Relaxed structures from a DFT study of an adlayer of NH on Ni-terminated δ-Ni2Si(100) (axes b < a < c)

They can include metastable forms and reference structures, such as a clean host or a free molecule. Learned potentials proposed many of the starting structures, and made any amorphous part.

A slab (H12N12Ni48Si24), relaxed in rev-vdW-DF2 with the first 32 atoms held:
96
Lattice="10.2355 0 0 -0.551 10.2207 0 0 0 22.5" pbc="T T F"
Ni 0.311 1.679 6
Ni 7.85 4.234 6
Ni 5.154 6.789 6
Ni 2.457 9.344 6
Ni 4.737 0.949 6.646
Ni 2.041 3.504 6.646
Ni 9.58 6.059 6.646
Ni 6.883 8.614 6.646
Si 9.008 0.055 6.872
Si 6.311 2.61 6.872
Si 3.615 5.165 6.872
Si 0.918 7.72 6.872
Si 2.542 1.332 7.232
Si -0.155 3.887 7.232
Si 7.384 6.443 7.232
Si 4.687 8.998 7.232
Ni 8.507 2.226 7.459
Ni 5.81 4.782 7.459
Ni 3.114 7.337 7.459
Ni 0.417 9.892 7.459
Ni 6.777 0.401 8.104
Ni 4.081 2.956 8.104
Ni 1.384 5.511 8.104
Ni 8.923 8.067 8.104
Ni 0.762 2.154 8.508
Ni 8.3 4.709 8.508
Ni 5.604 7.264 8.508
Ni 2.907 9.819 8.508
Ni 9.268 0.329 9.154
Ni 6.571 2.884 9.154
Ni 3.874 5.439 9.154
Ni 1.178 7.994 9.154
Si 2.301 3.747 9.266
Si 9.807 6.334 9.354
Si 7.116 8.852 9.441
Si 5.003 1.213 9.515
Si 6.069 5.076 9.737
Si 3.377 7.63 9.732
Si 8.823 2.44 9.771
Si 0.653 10.197 9.78
Ni 0.136 4.136 9.884
Ni 2.803 1.61 9.959
Ni 4.94 9.275 9.991
Ni 7.627 6.676 10.091
Ni 4.559 3.374 10.52
Ni 1.809 6.004 10.512
Ni 9.259 8.545 10.54
Ni 7.239 0.784 10.609
Ni 7.834 4.15 10.934
Ni 2.527 9.466 10.935
Ni 5.199 6.893 10.97
Ni 0.593 1.905 11.116
Ni 2.187 3.709 11.516
Ni 9.564 5.797 11.532
Si 0.725 7.676 11.836
Ni 6.677 8.663 11.779
Ni 4.593 0.957 11.854
Si 6.278 2.615 11.97
Si 3.608 5.368 12.09
Ni 2.986 7.541 12.09
Ni 0.295 9.874 12.11
Ni 8.564 2.204 12.156
Ni 5.8 4.963 12.15
Si 8.349 10.065 12.306
N 8.835 4.218 12.6
Si 0.255 3.632 12.706
N 3.376 9.303 12.78
Ni 4.179 3.373 12.932
Ni 8.814 7.812 12.927
Ni 1.268 5.661 12.952
Ni 6.779 0.748 13.118
Si 6.395 6.883 13.221
Si 1.756 1.572 13.345
N 3.485 1.749 13.413
N 5.985 3.565 13.438
H 8.373 4.719 13.387
N 2.996 6.154 13.52
H 2.618 9.563 13.457
N 8.591 0.947 13.623
N 0.363 7.237 13.55
Si 4.937 9.142 13.561
N 0.922 10.207 13.917
N 7.888 6.532 13.975
H 4.005 1.327 14.21
N 0.771 2.793 14.167
H 6.463 3.598 14.341
H 3.493 6.502 14.347
H 0.817 7.804 14.281
N 5.264 7.62 14.363
H 9.116 1.223 14.459
N 5.726 0.245 14.63
H 0.171 10.053 14.596
H 1.162 3.314 14.957
H 8.054 6.595 14.985
H 5.583 7.71 15.332
H 6.297 0.115 15.472

A slab (H12N12Ni48Si24), relaxed in rev-vdW-DF2 with the first 32 atoms held:
96
Lattice="10.2355 0 0 -0.551 10.2207 0 0 0 22.5" pbc="T T F"
Ni 0.311 1.679 6
Ni 7.85 4.234 6
Ni 5.154 6.789 6
Ni 2.457 9.344 6
Ni 4.737 0.949 6.646
Ni 2.041 3.504 6.646
Ni 9.58 6.059 6.646
Ni 6.883 8.614 6.646
Si 9.008 0.055 6.872
Si 6.311 2.61 6.872
Si 3.615 5.165 6.872
Si 0.918 7.72 6.872
Si 2.542 1.332 7.232
Si -0.155 3.887 7.232
Si 7.384 6.443 7.232
Si 4.687 8.998 7.232
Ni 8.507 2.226 7.459
Ni 5.81 4.782 7.459
Ni 3.114 7.337 7.459
Ni 0.417 9.892 7.459
Ni 6.777 0.401 8.104
Ni 4.081 2.956 8.104
Ni 1.384 5.511 8.104
Ni 8.923 8.067 8.104
Ni 0.762 2.154 8.508
Ni 8.3 4.709 8.508
Ni 5.604 7.264 8.508
Ni 2.907 9.819 8.508
Ni 9.268 0.329 9.154
Ni 6.571 2.884 9.154
Ni 3.874 5.439 9.154
Ni 1.178 7.994 9.154
Si 2.289 3.751 9.384
Si 7.125 8.862 9.362
Si 4.978 1.212 9.522
Si 9.82 6.332 9.501
Si 8.779 2.519 9.724
Si 3.379 7.592 9.743
Si 0.713 10.165 9.726
Si 6.077 5.05 9.752
Ni 0.103 4.17 9.949
Ni 4.941 9.256 9.924
Ni 7.627 6.713 9.988
Ni 2.809 1.597 10.051
Ni 7.16 0.844 10.543
Ni 4.566 3.363 10.538
Ni 1.805 5.954 10.576
Ni 9.361 8.491 10.566
Ni 0.454 1.792 10.922
Ni 7.901 4.314 10.944
Ni 2.584 9.394 10.936
Ni 5.234 6.84 10.955
Si 9.05 0.156 11.71
Ni 1.924 3.627 11.674
Ni 6.729 8.707 11.651
Ni 9.493 5.955 11.84
Ni 4.728 0.788 11.903
Ni 8.499 2.315 12.021
Si 3.583 5.24 12.014
Si 6.262 2.519 12.104
Ni 3.011 7.46 12.13
Si 0.725 7.714 12.089
Ni 0.506 10.026 12.073
Ni 5.802 4.856 12.177
N 8.942 4.039 12.766
N 3.617 9.151 12.805
Si 1.902 1.719 12.95
Ni 4.059 3.215 12.905
Si 6.707 6.789 12.923
Ni 7.027 0.614 13.072
Ni 1.414 5.84 13.101
N 8.425 6.74 13.318
Ni 8.625 8.621 13.253
N 8.862 0.271 13.51
N 3.555 1.501 13.456
N 5.855 3.503 13.508
Si 0.315 3.824 13.468
H 8.261 4.324 13.484
N 3.219 6.139 13.491
N 0.331 8.703 13.503
Si 5.232 8.937 13.517
H 2.953 9.478 13.521
H 9.533 0.832 14.064
N 0.782 2.285 14.206
H 8.86 6.355 14.175
H 3.986 1.149 14.324
H 3.868 6.378 14.255
N 5.693 7.403 14.257
H 0.837 8.693 14.394
H 6.212 3.463 14.465
N 6.007 0.035 14.601
N 0.499 5.109 14.599
H 1.049 2.322 15.195
H 6.02 7.439 15.226
H 1.138 4.969 15.388
H 6.101 10.098 15.384

A slab (H14N14Ni48Si24), relaxed in rev-vdW-DF2 with the first 32 atoms held:
100
Lattice="10.2355 0 0 -0.551 10.2207 0 0 0 22.5" pbc="T T F"
Ni 0.311 1.679 6
Ni 7.85 4.234 6
Ni 5.154 6.789 6
Ni 2.457 9.344 6
Ni 4.737 0.949 6.646
Ni 2.041 3.504 6.646
Ni 9.58 6.059 6.646
Ni 6.883 8.614 6.646
Si 9.008 0.055 6.872
Si 6.311 2.61 6.872
Si 3.615 5.165 6.872
Si 0.918 7.72 6.872
Si 2.542 1.332 7.232
Si -0.155 3.887 7.232
Si 7.384 6.443 7.232
Si 4.687 8.998 7.232
Ni 8.507 2.226 7.459
Ni 5.81 4.782 7.459
Ni 3.114 7.337 7.459
Ni 0.417 9.892 7.459
Ni 6.777 0.401 8.104
Ni 4.081 2.956 8.104
Ni 1.384 5.511 8.104
Ni 8.923 8.067 8.104
Ni 0.762 2.154 8.508
Ni 8.3 4.709 8.508
Ni 5.604 7.264 8.508
Ni 2.907 9.819 8.508
Ni 9.268 0.329 9.154
Ni 6.571 2.884 9.154
Ni 3.874 5.439 9.154
Ni 1.178 7.994 9.154
Si 7.126 8.884 9.231
Si 4.999 1.204 9.414
Si 2.269 3.76 9.367
Si 9.844 6.291 9.53
Si 8.763 2.577 9.786
Si 6.088 5.068 9.753
Si 3.362 7.582 9.768
Si 0.648 10.108 9.752
Ni 2.795 1.592 9.917
Ni 7.617 6.76 9.881
Ni 4.975 9.248 9.958
Ni 0.121 4.125 10.271
Ni 4.496 3.392 10.532
Ni 1.882 5.823 10.548
Ni 9.331 8.466 10.541
Ni 7.259 0.921 10.55
Ni 2.509 9.404 10.87
Ni 0.371 1.659 10.96
Ni 8.104 4.59 10.996
Ni 5.124 6.808 11.1
Ni 6.968 8.74 11.462
Ni 2.125 3.45 11.634
Ni 4.687 0.774 11.703
Ni -0.264 6.324 11.787
Si 9.082 0.138 11.851
Si 6.122 2.443 11.947
Ni 5.922 4.635 12.034
Si 3.673 5.181 12.033
Ni 2.697 7.344 12.149
Si 2.349 1.2 12.153
Ni 8.45 2.371 12.248
Ni 0.442 9.684 12.189
N 3.4 9.084 12.541
N 7.554 5.367 12.67
Si 0.295 4.272 12.831
Si 5.099 8.95 12.932
Ni 6.826 0.592 13.018
Si 7.206 6.99 13.114
N 5.454 7.234 13.075
Ni 8.803 8.488 13.127
N 3.606 1.397 13.341
N 8.628 0.846 13.419
H 8.007 4.774 13.401
H 2.887 9.441 13.354
N 5.631 3.215 13.47
Si 0.844 7.502 13.5
Ni 3.751 3.213 13.645
N 9.214 3.452 13.565
N 1.768 3.559 13.733
H 4.835 6.728 13.718
N 3.844 5.021 13.884
N 0.229 5.851 13.879
N 0.21 9.003 13.988
H 3.979 0.813 14.105
N 2.405 7.196 14.175
H 9.197 0.941 14.265
H 1.417 2.782 14.311
H 6.27 3.308 14.267
Ni 2.107 5.384 14.296
N 5.315 9.837 14.39
H 9.396 2.986 14.459
H 4.67 5.246 14.451
H 9.627 5.901 14.492
N 8.014 7.357 14.566
H 3.008 7.796 14.743
H 0.258 9.431 14.914
H 5.942 9.493 15.123
H 7.588 7.926 15.302

A slab (H14N14Ni48Si24), relaxed in rev-vdW-DF2 with the first 32 atoms held:
100
Lattice="10.2355 0 0 -0.551 10.2207 0 0 0 22.5" pbc="T T F"
Ni 0.311 1.679 6
Ni 7.85 4.234 6
Ni 5.154 6.789 6
Ni 2.457 9.344 6
Ni 4.737 0.949 6.646
Ni 2.041 3.504 6.646
Ni 9.58 6.059 6.646
Ni 6.883 8.614 6.646
Si 9.008 0.055 6.872
Si 6.311 2.61 6.872
Si 3.615 5.165 6.872
Si 0.918 7.72 6.872
Si 2.542 1.332 7.232
Si -0.155 3.887 7.232
Si 7.384 6.443 7.232
Si 4.687 8.998 7.232
Ni 8.507 2.226 7.459
Ni 5.81 4.782 7.459
Ni 3.114 7.337 7.459
Ni 0.417 9.892 7.459
Ni 6.777 0.401 8.104
Ni 4.081 2.956 8.104
Ni 1.384 5.511 8.104
Ni 8.923 8.067 8.104
Ni 0.762 2.154 8.508
Ni 8.3 4.709 8.508
Ni 5.604 7.264 8.508
Ni 2.907 9.819 8.508
Ni 9.268 0.329 9.154
Ni 6.571 2.884 9.154
Ni 3.874 5.439 9.154
Ni 1.178 7.994 9.154
Si 7.13 8.887 9.217
Si 4.977 1.203 9.408
Si 2.282 3.76 9.38
Si 9.845 6.321 9.606
Si 6.088 5.087 9.724
Si 8.757 2.574 9.803
Si 3.355 7.58 9.78
Si 0.652 10.119 9.782
Ni 2.767 1.589 9.911
Ni 7.616 6.771 9.881
Ni 0.12 4.136 9.978
Ni 4.981 9.247 9.967
Ni 7.3 0.877 10.52
Ni 4.349 3.432 10.576
Ni 1.886 5.835 10.576
Ni 9.391 8.462 10.587
Ni 2.525 9.418 10.847
Ni 0.355 1.683 10.948
Ni 8.15 4.617 10.995
Ni 5.148 6.844 11.102
Ni 6.981 8.731 11.45
Ni 4.608 0.924 11.642
Si 6.227 2.537 11.603
Ni 1.899 3.507 11.741
Si 9.004 0.126 11.918
Ni -0.165 6.219 11.866
Ni 5.899 4.654 11.955
Si 3.592 5.091 12.111
Ni 2.894 7.378 12.136
Ni 0.432 9.954 12.219
Ni 8.425 2.435 12.273
N 3.386 9.382 12.531
N 7.493 5.379 12.669
N 1.257 1.579 12.82
Si 5.087 9.055 12.883
Ni 6.669 0.847 13.028
Ni 4.507 2.939 13.123
Si 7.178 7.025 13.074
N 5.417 7.312 13.093
Ni 8.924 8.427 13.05
H 0.376 1.831 13.301
N 8.49 0.894 13.43
Si 0.419 4.282 13.364
H 7.979 4.791 13.385
Si 1.071 7.423 13.445
H 2.872 9.708 13.361
N 9.16 3.5 13.65
Si 2.468 2.353 13.813
H 4.81 6.814 13.759
N 3.97 4.743 13.855
N 0.365 8.923 13.857
N 0.292 5.938 14.068
N 2.65 7.146 14.132
H 8.945 0.922 14.349
H 4.795 5.1 14.357
N 5.309 9.924 14.357
Ni 2.318 5.342 14.539
N 8.065 7.393 14.49
H 4.372 0.94 14.643
N 3.838 1.825 14.584
H 9.023 3.09 14.58
H 9.642 6.185 14.582
N 1.549 3.589 14.684
H 3.155 7.826 14.71
H 0.395 9.328 14.797
H 6.009 9.599 15.031
H 7.691 7.994 15.23
H 1.196 3.386 15.63

A slab (H14N14Ni48Si24), relaxed in rev-vdW-DF2 with the first 32 atoms held:
100
Lattice="10.2355 0 0 -0.551 10.2207 0 0 0 22.5" pbc="T T F"
Ni 0.311 1.679 6
Ni 7.85 4.234 6
Ni 5.154 6.789 6
Ni 2.457 9.344 6
Ni 4.737 0.949 6.646
Ni 2.041 3.504 6.646
Ni 9.58 6.059 6.646
Ni 6.883 8.614 6.646
Si 9.008 0.055 6.872
Si 6.311 2.61 6.872
Si 3.615 5.165 6.872
Si 0.918 7.72 6.872
Si 2.542 1.332 7.232
Si -0.155 3.887 7.232
Si 7.384 6.443 7.232
Si 4.687 8.998 7.232
Ni 8.507 2.226 7.459
Ni 5.81 4.782 7.459
Ni 3.114 7.337 7.459
Ni 0.417 9.892 7.459
Ni 6.777 0.401 8.104
Ni 4.081 2.956 8.104
Ni 1.384 5.511 8.104
Ni 8.923 8.067 8.104
Ni 0.762 2.154 8.508
Ni 8.3 4.709 8.508
Ni 5.604 7.264 8.508
Ni 2.907 9.819 8.508
Ni 9.268 0.329 9.154
Ni 6.571 2.884 9.154
Ni 3.874 5.439 9.154
Ni 1.178 7.994 9.154
Si 7.137 8.87 9.241
Si 2.215 3.783 9.345
Si 5.004 1.211 9.367
Si 9.841 6.253 9.479
Si 8.797 2.535 9.736
Si 6.039 5.077 9.738
Si 3.368 7.642 9.723
Si 0.699 10.13 9.747
Ni 2.819 1.622 9.935
Ni 7.616 6.714 9.871
Ni 4.983 9.275 9.948
Ni 0.039 4.086 10.508
Ni 1.731 5.898 10.518
Ni 9.385 8.41 10.549
Ni 7.256 0.945 10.578
Ni 4.529 3.403 10.574
Ni 7.84 4.233 10.95
Ni 0.319 1.636 11.02
Ni 5.157 6.9 11.047
Ni 2.617 9.558 11.01
Ni 6.936 8.718 11.449
Ni 2.19 3.579 11.572
Ni 4.923 0.927 11.661
Ni 9.225 6.165 11.698
Si 8.984 0.093 11.865
Si 3.663 5.258 11.958
Ni 2.811 7.347 11.981
Si 6.279 2.609 12.076
Ni 5.851 4.799 12.09
Ni 0.39 9.756 12.1
Si 2.736 1.408 12.2
Ni 8.491 2.315 12.397
Si 0.712 7.363 12.518
N 7.597 5.408 12.646
N 1.144 1.281 12.776
N 3.249 8.967 12.802
Ni 6.859 0.566 13.044
Si 0.35 4.114 12.961
N 5.474 7.378 13.025
Si 7.196 7.026 13.144
Ni 8.822 8.469 13.114
Si 4.951 9.067 13.081
N 3.904 1.54 13.42
H 8.009 4.808 13.398
N 0.182 5.858 13.43
N 8.644 0.752 13.5
N 5.676 3.423 13.537
H 4.827 6.77 13.55
H 2.665 9.314 13.566
H 0.789 1.553 13.693
Ni 3.796 3.401 13.711
N 9.206 3.44 13.728
Ni 2.095 5.726 13.743
N 0.39 8.646 13.657
N 3.852 5.268 13.844
N 1.806 3.777 14.011
H 4.342 0.973 14.164
H 9.801 6.072 14.24
H 6.284 3.622 14.339
H 9.129 0.756 14.402
N 5.346 9.936 14.499
H 9.308 2.996 14.646
H 4.489 5.548 14.602
N 8.041 7.356 14.579
H 0.75 8.846 14.593
H 1.609 3.366 14.937
H 5.954 9.556 15.228
H 7.652 7.943 15.321

A slab (H14N14Ni48Si24), relaxed in rev-vdW-DF2 with the first 32 atoms held:
100
Lattice="10.2355 0 0 -0.551 10.2207 0 0 0 22.5" pbc="T T F"
Ni 0.311 1.679 6
Ni 7.85 4.234 6
Ni 5.154 6.789 6
Ni 2.457 9.344 6
Ni 4.737 0.949 6.646
Ni 2.041 3.504 6.646
Ni 9.58 6.059 6.646
Ni 6.883 8.614 6.646
Si 9.008 0.055 6.872
Si 6.311 2.61 6.872
Si 3.615 5.165 6.872
Si 0.918 7.72 6.872
Si 2.542 1.332 7.232
Si -0.155 3.887 7.232
Si 7.384 6.443 7.232
Si 4.687 8.998 7.232
Ni 8.507 2.226 7.459
Ni 5.81 4.782 7.459
Ni 3.114 7.337 7.459
Ni 0.417 9.892 7.459
Ni 6.777 0.401 8.104
Ni 4.081 2.956 8.104
Ni 1.384 5.511 8.104
Ni 8.923 8.067 8.104
Ni 0.762 2.154 8.508
Ni 8.3 4.709 8.508
Ni 5.604 7.264 8.508
Ni 2.907 9.819 8.508
Ni 9.268 0.329 9.154
Ni 6.571 2.884 9.154
Ni 3.874 5.439 9.154
Ni 1.178 7.994 9.154
Si 7.131 8.867 9.233
Si 2.265 3.774 9.334
Si 4.994 1.203 9.369
Si 9.838 6.322 9.474
Si 8.793 2.509 9.745
Si 6.058 5.071 9.737
Si 3.345 7.609 9.778
Si 0.68 10.128 9.76
Ni 7.616 6.718 9.901
Ni 4.978 9.249 9.928
Ni 2.801 1.619 9.965
Ni 0.097 4.134 10.137
Ni 1.763 5.926 10.531
Ni 9.328 8.491 10.528
Ni 7.27 0.902 10.559
Ni 4.508 3.39 10.59
Ni 7.96 4.286 10.934
Ni 2.554 9.487 10.907
Ni 0.357 1.628 11.035
Ni 5.117 6.85 11.095
Ni 6.945 8.7 11.464
Ni 2.145 3.67 11.633
Ni 4.891 0.804 11.667
Ni 9.338 6.261 11.719
Si 9.034 0.075 11.875
Si 6.297 2.542 11.937
Si 3.675 5.257 11.976
Ni 5.905 4.739 12.056
Ni 2.715 7.398 12.129
Si 2.764 1.605 12.237
Ni 0.441 9.581 12.238
Ni 8.521 2.295 12.335
Si 0.191 4.35 12.491
N 7.647 5.395 12.605
N 3.395 9.117 12.596
N 1.215 1.164 12.769
Si 5.098 8.95 12.949
Ni 6.877 0.574 13.03
Si 7.162 6.975 13.132
N 5.421 7.221 13.096
Ni 8.735 8.472 13.199
N 4.013 1.418 13.376
H 8.041 4.8 13.364
Si 0.872 7.539 13.412
H 2.905 9.537 13.396
N 8.659 0.781 13.487
N 5.874 3.325 13.479
N 9.38 3.457 13.519
N 0.161 5.922 13.517
Ni 3.996 3.248 13.553
H 0.824 1.47 13.661
Ni 2.044 5.262 13.749
H 4.81 6.691 13.723
N 3.828 5.004 13.831
N 0.137 8.922 14.044
H 4.449 0.88 14.144
H 6.534 3.487 14.246
N 2.335 7.083 14.18
H 9.708 5.863 14.291
H 9.145 0.814 14.388
H 9.735 3.061 14.394
N 5.381 9.821 14.412
H 4.33 5.391 14.64
N 7.959 7.283 14.6
H 3.003 7.585 14.768
H 0.3 9.432 14.914
H 6.02 9.45 15.12
H 7.537 7.813 15.367

A slab (H16N16Ni48Si24), relaxed in rev-vdW-DF2 with the first 32 atoms held:
104
Lattice="10.2355 0 0 -0.551 10.2207 0 0 0 22.5" pbc="T T F"
Ni 0.311 1.679 6
Ni 7.85 4.234 6
Ni 5.154 6.789 6
Ni 2.457 9.344 6
Ni 4.737 0.949 6.646
Ni 2.041 3.504 6.646
Ni 9.58 6.059 6.646
Ni 6.883 8.614 6.646
Si 9.008 0.055 6.872
Si 6.311 2.61 6.872
Si 3.615 5.165 6.872
Si 0.918 7.72 6.872
Si 2.542 1.332 7.232
Si -0.155 3.887 7.232
Si 7.384 6.443 7.232
Si 4.687 8.998 7.232
Ni 8.507 2.226 7.459
Ni 5.81 4.782 7.459
Ni 3.114 7.337 7.459
Ni 0.417 9.892 7.459
Ni 6.777 0.401 8.104
Ni 4.081 2.956 8.104
Ni 1.384 5.511 8.104
Ni 8.923 8.067 8.104
Ni 0.762 2.154 8.508
Ni 8.3 4.709 8.508
Ni 5.604 7.264 8.508
Ni 2.907 9.819 8.508
Ni 9.268 0.329 9.154
Ni 6.571 2.884 9.154
Ni 3.874 5.439 9.154
Ni 1.178 7.994 9.154
Si 4.996 1.2 9.376
Si 2.288 3.777 9.401
Si 9.839 6.311 9.376
Si 7.131 8.887 9.401
Si 6.057 5.049 9.744
Si 0.663 10.159 9.744
Si 8.776 2.475 9.795
Si 3.383 7.585 9.795
Ni 2.815 1.605 9.885
Ni 7.657 6.715 9.885
Ni 0.096 4.134 9.962
Ni 4.939 9.245 9.962
Ni 7.187 0.827 10.63
Ni 4.511 3.455 10.639
Ni 1.793 5.938 10.63
Ni 9.353 8.566 10.639
Ni 0.456 1.717 10.907
Ni 7.857 4.282 10.878
Ni 5.298 6.828 10.907
Ni 2.464 9.393 10.878
Ni 4.746 0.949 11.582
Ni 9.588 6.06 11.582
Ni 2.051 3.411 11.678
Ni 6.893 8.521 11.679
Si 6.34 2.72 11.849
Si 0.946 7.831 11.85
Si 8.927 0.052 12.013
Si 3.533 5.163 12.013
Ni 8.532 2.211 12.174
Ni 3.139 7.322 12.174
Ni 5.685 4.953 12.411
Ni 0.292 10.064 12.413
N 1.451 1.837 12.632
N 6.293 6.947 12.632
H 7.972 4.415 12.79
H 2.58 9.525 12.791
N 3.714 0.134 13.094
N 8.556 5.245 13.093
H 0.646 2.21 13.187
H 5.488 7.319 13.186
Ni 4.271 3.11 13.252
N 2.608 4.348 13.307
Ni 9.113 8.22 13.254
N 7.451 9.457 13.307
Ni 6.74 0.644 13.354
Ni 1.346 5.755 13.354
N 5.975 2.343 13.534
N 0.582 7.455 13.536
Si 2.481 1.139 13.917
N 9.267 2.763 13.888
Si 7.323 6.248 13.917
N 3.875 7.874 13.888
Si 9.717 4.357 14.049
Si 4.324 9.468 14.049
H 2.617 3.858 14.237
H 7.459 8.968 14.238
H 6.385 2.881 14.32
H 0.993 7.993 14.321
N 6.239 5.021 14.385
N 0.846 10.132 14.386
H 9.507 2.066 14.595
H 4.114 7.177 14.596
N 3.301 2.334 14.797
N 8.143 7.443 14.798
H 0.647 0.059 15.064
N 5.883 0.08 15.083
N 0.488 5.19 15.083
H 5.488 5.166 15.063
H 3.939 1.998 15.527
H 8.782 7.106 15.527
H 1.101 4.6 15.658
H 5.945 9.711 15.658

A slab (H16N16Ni48Si24), relaxed in rev-vdW-DF2 with the first 32 atoms held:
104
Lattice="10.2355 0 0 -0.551 10.2207 0 0 0 22.5" pbc="T T F"
Ni 0.311 1.679 6
Ni 7.85 4.234 6
Ni 5.154 6.789 6
Ni 2.457 9.344 6
Ni 4.737 0.949 6.646
Ni 2.041 3.504 6.646
Ni 9.58 6.059 6.646
Ni 6.883 8.614 6.646
Si 9.008 0.055 6.872
Si 6.311 2.61 6.872
Si 3.615 5.165 6.872
Si 0.918 7.72 6.872
Si 2.542 1.332 7.232
Si -0.155 3.887 7.232
Si 7.384 6.443 7.232
Si 4.687 8.998 7.232
Ni 8.507 2.226 7.459
Ni 5.81 4.782 7.459
Ni 3.114 7.337 7.459
Ni 0.417 9.892 7.459
Ni 6.777 0.401 8.104
Ni 4.081 2.956 8.104
Ni 1.384 5.511 8.104
Ni 8.923 8.067 8.104
Ni 0.762 2.154 8.508
Ni 8.3 4.709 8.508
Ni 5.604 7.264 8.508
Ni 2.907 9.819 8.508
Ni 9.268 0.329 9.154
Ni 6.571 2.884 9.154
Ni 3.874 5.439 9.154
Ni 1.178 7.994 9.154
Si 2.316 3.752 9.239
Si 5.014 1.183 9.343
Si 7.131 8.892 9.251
Si 9.821 6.327 9.648
Si 6.098 5.087 9.717
Ni 0.141 4.114 9.848
Si 3.325 7.612 9.77
Si 0.7 10.131 9.761
Ni 2.839 1.595 9.928
Si 8.741 2.613 9.852
Ni 7.587 6.775 9.937
Ni 4.975 9.225 9.989
Ni 4.559 3.391 10.524
Ni 1.823 5.837 10.489
Ni 9.304 8.569 10.498
Ni 7.304 0.956 10.573
Ni 0.331 1.641 10.993
Ni 2.571 9.493 10.996
Ni 4.979 6.808 11.133
Ni 8.426 4.78 11.191
Ni 2.2 3.521 11.469
Ni 6.94 8.76 11.494
Ni 4.931 0.794 11.627
Si 9.032 0.144 11.93
Si 6.247 2.538 11.949
Ni -0.16 6.791 11.881
Ni 5.95 4.74 11.969
Si 3.627 5.14 12.113
Ni 2.369 7.308 12.145
Si 2.822 1.487 12.201
Ni 0.409 9.602 12.242
Ni 8.515 2.478 12.365
N 1.21 1.222 12.696
N 7.488 5.478 12.746
N 3.138 8.892 12.797
N 1.367 4.241 12.872
Si 9.941 4.664 12.903
Si 4.893 8.978 12.947
Ni 6.858 0.558 13.012
Si 7.094 7.114 13.147
N 5.333 7.272 13.077
Ni 8.767 8.555 13.259
N 4.059 1.338 13.384
N 5.724 3.402 13.407
N 8.626 0.911 13.479
H 2.699 9.476 13.517
H 0.984 1.619 13.624
H 7.733 4.918 13.588
N 9.017 3.575 13.847
H 4.758 6.774 13.766
N 3.613 4.933 13.945
N -0.001 6.184 13.915
Ni 3.963 3.079 14.009
Si 1.121 7.597 14.038
H 4.413 0.691 14.116
H 6.427 3.533 14.148
Ni 1.866 5.47 14.143
N 0.214 9.049 14.079
H 9.08 0.96 14.395
N 5.347 9.828 14.382
H 4.288 5.431 14.54
H 9.514 3.087 14.601
H 9.432 6.371 14.578
N 7.862 7.458 14.625
H 0.322 9.759 14.81
N 2.476 2.587 15.091
H 5.927 9.379 15.095
N 2.034 6.98 15.341
H 7.482 8.002 15.401
H 2.96 7.353 15.567
H 2.794 1.804 15.682
H 2.273 3.352 15.749

A slab (H16N16Ni48Si24), relaxed in rev-vdW-DF2 with the first 32 atoms held:
104
Lattice="10.2355 0 0 -0.551 10.2207 0 0 0 22.5" pbc="T T F"
Ni 0.311 1.679 6
Ni 7.85 4.234 6
Ni 5.154 6.789 6
Ni 2.457 9.344 6
Ni 4.737 0.949 6.646
Ni 2.041 3.504 6.646
Ni 9.58 6.059 6.646
Ni 6.883 8.614 6.646
Si 9.008 0.055 6.872
Si 6.311 2.61 6.872
Si 3.615 5.165 6.872
Si 0.918 7.72 6.872
Si 2.542 1.332 7.232
Si -0.155 3.887 7.232
Si 7.384 6.443 7.232
Si 4.687 8.998 7.232
Ni 8.507 2.226 7.459
Ni 5.81 4.782 7.459
Ni 3.114 7.337 7.459
Ni 0.417 9.892 7.459
Ni 6.777 0.401 8.104
Ni 4.081 2.956 8.104
Ni 1.384 5.511 8.104
Ni 8.923 8.067 8.104
Ni 0.762 2.154 8.508
Ni 8.3 4.709 8.508
Ni 5.604 7.264 8.508
Ni 2.907 9.819 8.508
Ni 9.268 0.329 9.154
Ni 6.571 2.884 9.154
Ni 3.874 5.439 9.154
Ni 1.178 7.994 9.154
Si 2.259 3.768 9.29
Si 7.151 8.889 9.312
Si 5.021 1.224 9.431
Si 9.818 6.329 9.447
Si 0.712 10.146 9.736
Si 6.012 4.986 9.788
Si 3.326 7.572 9.758
Si 8.766 2.484 9.877
Ni 0.064 4.152 9.949
Ni 7.592 6.698 9.863
Ni 4.973 9.233 9.853
Ni 2.833 1.644 9.992
Ni 9.289 8.464 10.515
Ni 7.211 0.876 10.57
Ni 1.556 6.121 10.751
Ni 4.675 3.223 10.878
Ni 7.819 4.33 10.927
Ni 5.188 6.825 10.887
Ni 2.599 9.372 10.871
Ni 0.448 1.632 11.095
Ni 6.879 8.578 11.537
Ni 4.866 0.735 11.648
Ni 1.869 3.669 11.571
Si 3.474 5.137 11.63
Ni 9.436 6.184 11.703
Si 9.011 0.086 11.8
Ni 0.453 9.691 12.064
Ni 3.144 7.3 12.196
Ni 8.591 2.311 12.298
Si 3.001 1.949 12.361
Ni 5.54 5.042 12.413
N 7.874 5.227 12.595
N 3.547 9.304 12.56
N 1.55 1.09 12.785
N 5.691 7.146 12.757
Ni 6.963 0.341 13.006
Si 5.575 2.851 13.081
Si 1.077 7.052 13.063
Ni 8.88 8.328 13.053
Si 7.354 6.773 13.156
Si 5.11 8.763 13.154
H 8.265 4.604 13.318
H 2.938 9.583 13.342
N 7.103 2.158 13.492
H 1.024 1.376 13.628
Si 0.874 3.885 13.597
N 0.424 8.578 13.577
N 8.252 10.113 13.569
N 9.694 2.929 13.747
N 4.04 2.201 13.822
N 0.498 5.625 13.978
N 2.594 7.138 14.069
H 9.33 0.512 14.205
N 5.494 4.213 14.211
H 4.201 1.384 14.436
H 7.347 2.276 14.485
H 0.617 8.955 14.511
H 9.19 3.047 14.637
H 9.901 5.863 14.557
N 8.125 7.136 14.609
H 2.811 7.987 14.605
N 5.348 9.634 14.576
H 6.236 4.604 14.798
Ni 3.798 3.828 14.854
Ni 2.141 5.584 14.989
N 1.887 3.692 15.085
H 7.704 7.784 15.279
H 6.056 9.333 15.251
H 1.502 3.199 15.9
H 4.45 6.039 15.874
N 3.704 5.347 15.974
H 3.57 5.116 16.962
